Relaxed structures from a DFT study of these cases:
- the Mo-Cl pair (Mo on Cu's site and Cl on Cu's site) in Cu (Fm-3m); 108-site supercell
- Mo on Cu's site in Cu (Fm-3m); 108-site supercell
- Cl on Cu's site in Cu (Fm-3m); 108-site supercell

They can include metastable forms, forms that only their symmetry keeps from distorting, and reference structures, such as a clean host or a free molecule. Many lattices were held, and may come from another functional. Learned potentials proposed many of the starting structures, and made any amorphous part.

A supercell with Mo in place of Cu and Cl in place of Cu (1 Cl, 106 Cu and 1 Mo atoms), relaxed in r2SCAN:
108
Lattice="0 0 10.7158 10.7158 0 0 0 10.7158 0" pbc="T T T"
Cu 0.034 0.05 0
Cu 3.575 0.007 0
Cu 1.803 1.803 0
Cu 5.334 1.811 0
Cu 8.959 1.819 0
Cu 0.019 3.582 0
Cu 3.566 3.579 0
Cu 7.138 3.569 0
Cu 1.813 5.332 0
Cu 5.34 5.341 0
Cu 8.933 5.343 0
Cu 0.081 7.068 0
Cu 3.561 7.127 0
Cu 7.087 7.099 0
Cu 1.796 8.931 0
Cu 5.323 8.903 0
Cl 8.86 8.927 0
Mo 7.173 10.692 0
Cu 1.787 0.008 1.789
Cu 5.326 0.011 1.812
Cu 0.017 1.809 1.804
Cu 3.561 1.797 1.795
Cu 7.132 1.82 1.813
Cu 1.794 3.573 1.793
Cu 5.345 3.583 1.795
Cu 8.935 3.583 1.798
Cu 0.017 5.342 1.795
Cu 3.569 5.35 1.793
Cu 7.136 5.355 1.791
Cu 1.801 7.13 1.796
Cu 5.334 7.127 1.804
Cu 0.067 8.917 1.849
Cu 3.561 8.926 1.797
Cu 8.967 0.085 1.923
Cu 8.947 7.072 1.854
Cu 7.058 8.894 1.928
Cu 0.026 0.005 3.601
Cu 3.555 0.012 3.581
Cu 7.131 0.014 3.596
Cu 1.792 1.796 3.58
Cu 5.342 1.802 3.585
Cu 8.932 1.834 3.615
Cu 0.016 3.576 3.58
Cu 3.568 3.575 3.577
Cu 7.132 3.589 3.582
Cu 1.794 5.35 3.578
Cu 8.937 5.334 3.595
Cu 5.345 5.352 3.58
Cu 0.017 7.129 3.584
Cu 3.566 7.13 3.58
Cu 7.139 7.117 3.602
Cu 1.809 8.924 3.594
Cu 5.311 8.927 3.614
Cu 8.944 8.917 3.607
Cu 1.795 0.009 5.358
Cu 5.339 0.015 5.358
Cu 8.933 0.012 5.358
Cu 0.013 1.798 5.358
Cu 3.564 1.8 5.358
Cu 7.129 1.805 5.358
Cu 1.794 3.575 5.358
Cu 5.343 3.58 5.358
Cu 8.933 3.589 5.358
Cu 0.017 5.349 5.358
Cu 7.135 5.35 5.358
Cu 3.568 5.35 5.358
Cu 1.795 7.129 5.358
Cu 5.345 7.131 5.358
Cu 8.943 7.122 5.358
Cu 0.022 8.919 5.358
Cu 3.556 8.927 5.358
Cu 7.133 8.927 5.358
Cu 0.026 0.005 7.115
Cu 3.555 0.012 7.135
Cu 7.131 0.014 7.12
Cu 1.792 1.796 7.136
Cu 5.342 1.802 7.131
Cu 8.932 1.834 7.101
Cu 0.016 3.576 7.136
Cu 3.568 3.575 7.139
Cu 7.132 3.589 7.133
Cu 1.794 5.35 7.138
Cu 8.937 5.334 7.121
Cu 5.345 5.352 7.136
Cu 0.017 7.129 7.132
Cu 3.566 7.13 7.136
Cu 7.139 7.117 7.114
Cu 1.809 8.924 7.122
Cu 5.311 8.927 7.101
Cu 8.944 8.917 7.109
Cu 8.967 0.085 8.793
Cu 7.058 8.894 8.788
Cu 1.787 0.008 8.927
Cu 5.326 0.011 8.904
Cu 0.017 1.809 8.912
Cu 3.561 1.797 8.921
Cu 7.132 1.82 8.903
Cu 1.794 3.573 8.923
Cu 5.345 3.583 8.92
Cu 8.935 3.583 8.918
Cu 0.017 5.342 8.921
Cu 3.569 5.35 8.922
Cu 7.136 5.355 8.924
Cu 1.801 7.13 8.92
Cu 5.334 7.127 8.911
Cu 8.947 7.072 8.862
Cu 0.067 8.917 8.867
Cu 3.561 8.926 8.919

A supercell with Mo in place of Cu and Cl in place of Cu (1 Cl, 106 Cu and 1 Mo atoms), relaxed in r2SCAN:
108
Lattice="0 0 10.7158 10.7158 0 0 0 10.7158 0" pbc="T T T"
Cl 3.219 0 0
Mo 7.178 0 0
Cu 10.666 0 0
Cu 8.96 1.837 0
Cu 1.71 1.882 0
Cu 5.391 1.856 0
Cu 3.571 3.6 0
Cu 7.168 3.6 0
Cu 10.709 3.612 0
Cu 1.785 5.358 0
Cu 5.369 5.358 0
Cu 8.937 5.358 0
Cu 3.571 7.116 0
Cu 7.168 7.116 0
Cu 10.709 7.104 0
Cu 1.71 8.834 0
Cu 5.391 8.86 0
Cu 8.96 8.879 0
Cu 8.96 0 1.837
Cu 7.154 1.826 1.826
Cu 10.706 1.807 1.807
Cu 1.781 3.592 1.805
Cu 5.359 3.593 1.799
Cu 8.933 3.592 1.805
Cu 3.57 5.358 1.798
Cu 7.146 5.358 1.796
Cu 10.713 5.358 1.802
Cu 1.781 7.124 1.805
Cu 5.359 7.123 1.799
Cu 8.933 7.124 1.805
Cu 7.154 8.89 1.826
Cu 10.706 8.909 1.807
Cu 1.71 0 1.882
Cu 5.391 0 1.856
Cu 3.581 1.851 1.851
Cu 3.581 8.865 1.851
Cu 3.571 0 3.6
Cu 7.168 0 3.6
Cu 10.709 0 3.612
Cu 1.781 1.805 3.592
Cu 5.359 1.799 3.593
Cu 8.933 1.805 3.592
Cu 3.57 3.596 3.596
Cu 7.145 3.591 3.591
Cu 10.712 3.584 3.584
Cu 1.78 5.358 3.583
Cu 5.361 5.358 3.582
Cu 8.931 5.358 3.585
Cu 3.57 7.12 3.596
Cu 7.145 7.125 3.591
Cu 10.712 7.132 3.584
Cu 1.781 8.911 3.592
Cu 5.359 8.917 3.593
Cu 8.933 8.911 3.592
Cu 1.785 0 5.358
Cu 5.369 0 5.358
Cu 8.937 0 5.358
Cu 3.57 1.798 5.358
Cu 7.146 1.796 5.358
Cu 10.713 1.802 5.358
Cu 1.78 3.583 5.358
Cu 5.361 3.582 5.358
Cu 8.931 3.585 5.358
Cu 3.57 5.358 5.358
Cu 7.146 5.358 5.358
Cu 10.714 5.358 5.358
Cu 1.78 7.133 5.358
Cu 5.361 7.134 5.358
Cu 8.931 7.131 5.358
Cu 3.57 8.917 5.358
Cu 7.146 8.92 5.358
Cu 10.713 8.914 5.358
Cu 3.571 0 7.116
Cu 7.168 0 7.116
Cu 10.709 0 7.104
Cu 1.781 1.805 7.124
Cu 5.359 1.799 7.123
Cu 8.933 1.805 7.124
Cu 3.57 3.596 7.12
Cu 7.145 3.591 7.125
Cu 10.712 3.584 7.132
Cu 1.78 5.358 7.133
Cu 5.361 5.358 7.134
Cu 8.931 5.358 7.131
Cu 3.57 7.12 7.12
Cu 7.145 7.125 7.125
Cu 10.712 7.132 7.132
Cu 1.781 8.911 7.124
Cu 5.359 8.917 7.123
Cu 8.933 8.911 7.124
Cu 1.71 0 8.834
Cu 5.391 0 8.86
Cu 8.96 0 8.879
Cu 7.154 1.826 8.89
Cu 10.706 1.807 8.909
Cu 3.581 1.851 8.865
Cu 1.781 3.592 8.911
Cu 5.359 3.593 8.917
Cu 8.933 3.592 8.911
Cu 3.57 5.358 8.917
Cu 7.146 5.358 8.92
Cu 10.713 5.358 8.914
Cu 1.781 7.124 8.911
Cu 5.359 7.123 8.917
Cu 8.933 7.124 8.911
Cu 3.581 8.865 8.865
Cu 7.154 8.89 8.89
Cu 10.706 8.909 8.909

A supercell with Mo in place of Cu and Cl in place of Cu (1 Cl, 106 Cu and 1 Mo atoms), relaxed in r2SCAN:
108
Lattice="0 0 10.7158 10.7158 0 0 0 10.7158 0" pbc="T T T"
Cu 1.809 1.788 0.023
Cu 5.304 1.815 0.027
Cu 8.958 1.814 0
Cu 0.018 3.59 0.011
Cu 3.56 3.594 0.005
Cu 7.135 3.587 0.01
Cu 1.791 5.363 0.005
Cu 5.351 5.366 0.006
Cu 8.932 5.381 0.023
Cu 0.022 7.132 0.005
Cu 3.559 7.13 0.007
Cu 7.136 7.141 0.006
Cu 1.794 8.923 0.006
Cu 5.322 8.894 0.005
Cu 8.959 8.876 0.027
Cu 0.015 10.707 0.01
Cu 3.569 10.708 0.006
Mo 7.138 10.71 0.011
Cu 0.017 1.792 1.792
Cu 3.559 1.795 1.799
Cu 7.135 1.819 1.813
Cu 1.793 3.586 1.785
Cu 5.343 3.593 1.793
Cu 8.936 3.589 1.792
Cu 0.014 5.365 1.785
Cu 3.567 5.365 1.789
Cu 7.134 5.364 1.787
Cu 1.793 7.139 1.789
Cu 5.342 7.134 1.794
Cu 8.939 7.131 1.799
Cu 0.021 8.915 1.793
Cu 3.563 8.914 1.794
Cu 7.135 8.888 1.821
Cu 1.792 10.706 1.787
Cu 5.316 10.707 1.821
Cu 8.963 10.707 1.813
Cu 8.936 1.792 3.549
Cu 1.806 1.791 3.554
Cu 5.328 1.794 3.561
Cu 0.015 3.587 3.557
Cu 3.567 3.585 3.569
Cu 7.132 3.593 3.573
Cu 1.792 5.364 3.568
Cu 5.346 5.365 3.569
Cu 8.935 5.378 3.554
Cu 0.013 7.139 3.569
Cu 3.568 7.14 3.569
Cu 7.135 7.129 3.583
Cu 1.793 8.918 3.569
Cu 5.343 8.915 3.578
Cu 8.938 8.899 3.561
Cu 0.021 10.704 3.573
Cu 3.557 10.707 3.583
Cu 7.134 10.706 3.558
Cu 0.081 1.79 5.284
Cu 3.566 1.789 5.348
Cu 7.071 1.783 5.294
Cu 8.934 3.652 5.284
Cu 3.57 5.365 5.349
Cu 1.793 7.142 5.349
Cu 8.933 7.138 5.348
Cu 8.926 10.643 5.294
Cu 1.799 3.587 5.35
Cu 5.341 3.586 5.35
Cu 0.015 5.371 5.35
Cu 7.132 5.367 5.353
Cu 5.348 7.139 5.35
Cu 0.015 8.913 5.35
Cu 3.567 8.92 5.35
Cu 7.133 8.918 5.354
Cu 1.795 10.704 5.353
Cu 5.346 10.705 5.354
Cl 8.972 1.828 6.973
Cu 1.808 1.79 7.141
Cu 5.329 1.796 7.136
Cu 0.067 3.639 7.15
Cu 3.567 3.587 7.141
Cu 7.081 3.643 7.14
Cu 1.807 5.379 7.139
Cu 5.33 5.38 7.141
Cu 8.934 5.38 7.141
Cu 0.015 7.139 7.141
Cu 3.567 7.139 7.141
Cu 7.133 7.129 7.132
Cu 1.808 8.902 7.141
Cu 5.328 8.9 7.134
Cu 8.939 8.901 7.136
Cu 0.071 10.653 7.14
Cu 3.558 10.705 7.132
Cu 7.086 10.657 7.159
Cu 5.315 0 8.906
Cu 3.562 1.796 8.932
Cu 1.797 3.584 8.935
Cu 5.337 3.591 8.932
Cu 0.012 5.369 8.935
Cu 3.567 5.366 8.935
Cu 7.137 5.369 8.936
Cu 1.794 7.139 8.935
Cu 5.345 7.136 8.932
Cu 8.94 7.134 8.932
Cu 0.019 8.909 8.932
Cu 3.564 8.917 8.932
Cu 7.143 8.886 8.906
Cu 1.797 10.709 8.936
Cu 0.069 1.792 8.982
Cu 7.087 1.831 8.953
Cu 8.936 3.641 8.982
Cu 8.974 10.659 8.953

A supercell with Mo in place of Cu and Cl in place of Cu (1 Cl, 106 Cu and 1 Mo atoms), relaxed in r2SCAN:
108
Lattice="0 0 10.7158 10.7158 0 0 0 10.7158 0" pbc="T T T"
Cu 0.011 0.027 0
Cu 3.591 0.024 0
Mo 7.133 0.011 0
Cu 1.797 1.791 0
Cu 5.321 1.823 0
Cu 8.957 1.821 0
Cu 0.018 3.577 0
Cu 3.574 3.569 0
Cu 7.12 3.553 0
Cu 1.83 5.314 0
Cu 5.352 5.347 0
Cu 8.873 5.289 0
Cu 3.567 7.126 0
Cu 7.117 7.133 0
Cl 10.612 7.248 0
Cu 5.322 8.903 0
Cu 8.911 8.948 0
Cu 1.855 8.986 0
Cu 1.796 0.017 1.796
Cu 5.325 0.006 1.822
Cu 8.959 0.013 1.825
Cu 0.013 1.801 1.805
Cu 3.567 1.796 1.803
Cu 7.138 1.819 1.822
Cu 1.795 3.569 1.798
Cu 5.348 3.577 1.803
Cu 8.929 3.574 1.806
Cu 3.575 5.349 1.798
Cu 7.127 5.348 1.796
Cu 5.343 7.131 1.805
Cu 3.57 8.931 1.806
Cu 7.131 8.901 1.825
Cu 0.012 5.295 1.853
Cu 1.849 7.132 1.853
Cu 8.869 7.119 1.876
Cu 0.025 8.991 1.876
Cu 0.013 0.026 3.608
Cu 3.565 0.009 3.591
Cu 7.14 0.004 3.578
Cu 1.797 1.794 3.583
Cu 5.352 1.792 3.588
Cu 8.927 1.796 3.588
Cu 0.004 3.554 3.601
Cu 3.574 3.57 3.583
Cu 7.135 3.579 3.591
Cu 1.795 5.349 3.59
Cu 5.35 5.347 3.583
Cu 8.926 5.345 3.594
Cu 0.008 7.136 3.597
Cu 3.59 7.139 3.601
Cu 7.118 7.131 3.608
Cu 1.799 8.934 3.594
Cu 5.348 8.932 3.588
Cu 8.93 8.929 3.598
Cu 1.795 0.012 5.358
Cu 5.357 0.007 5.358
Cu 8.922 0.008 5.358
Cu 0.004 1.791 5.358
Cu 3.578 1.791 5.358
Cu 7.137 1.786 5.358
Cu 1.796 3.568 5.358
Cu 5.353 3.566 5.358
Cu 8.925 3.571 5.358
Cu 0.006 5.346 5.358
Cu 3.576 5.348 5.358
Cu 7.132 5.349 5.358
Cu 1.798 7.138 5.358
Cu 5.353 7.14 5.358
Cu 8.924 7.136 5.358
Cu 0.007 8.936 5.358
Cu 3.573 8.934 5.358
Cu 7.136 8.937 5.358
Cu 0.013 0.026 7.108
Cu 3.565 0.009 7.124
Cu 7.14 0.004 7.138
Cu 1.797 1.794 7.132
Cu 5.352 1.792 7.128
Cu 8.927 1.796 7.128
Cu 0.004 3.554 7.115
Cu 3.574 3.57 7.133
Cu 7.135 3.579 7.124
Cu 1.795 5.349 7.126
Cu 5.35 5.347 7.132
Cu 8.926 5.345 7.122
Cu 0.008 7.136 7.119
Cu 3.59 7.139 7.115
Cu 7.118 7.131 7.108
Cu 1.799 8.934 7.122
Cu 5.348 8.932 7.128
Cu 8.93 8.929 7.118
Cu 8.869 7.119 8.84
Cu 0.025 8.991 8.84
Cu 1.796 0.017 8.92
Cu 5.325 0.006 8.894
Cu 8.959 0.013 8.891
Cu 0.013 1.801 8.911
Cu 3.567 1.796 8.913
Cu 7.138 1.819 8.894
Cu 1.795 3.569 8.918
Cu 5.348 3.577 8.913
Cu 8.929 3.574 8.909
Cu 0.012 5.295 8.863
Cu 3.575 5.349 8.918
Cu 7.127 5.348 8.92
Cu 1.849 7.132 8.863
Cu 5.343 7.131 8.911
Cu 3.57 8.931 8.909
Cu 7.131 8.901 8.891
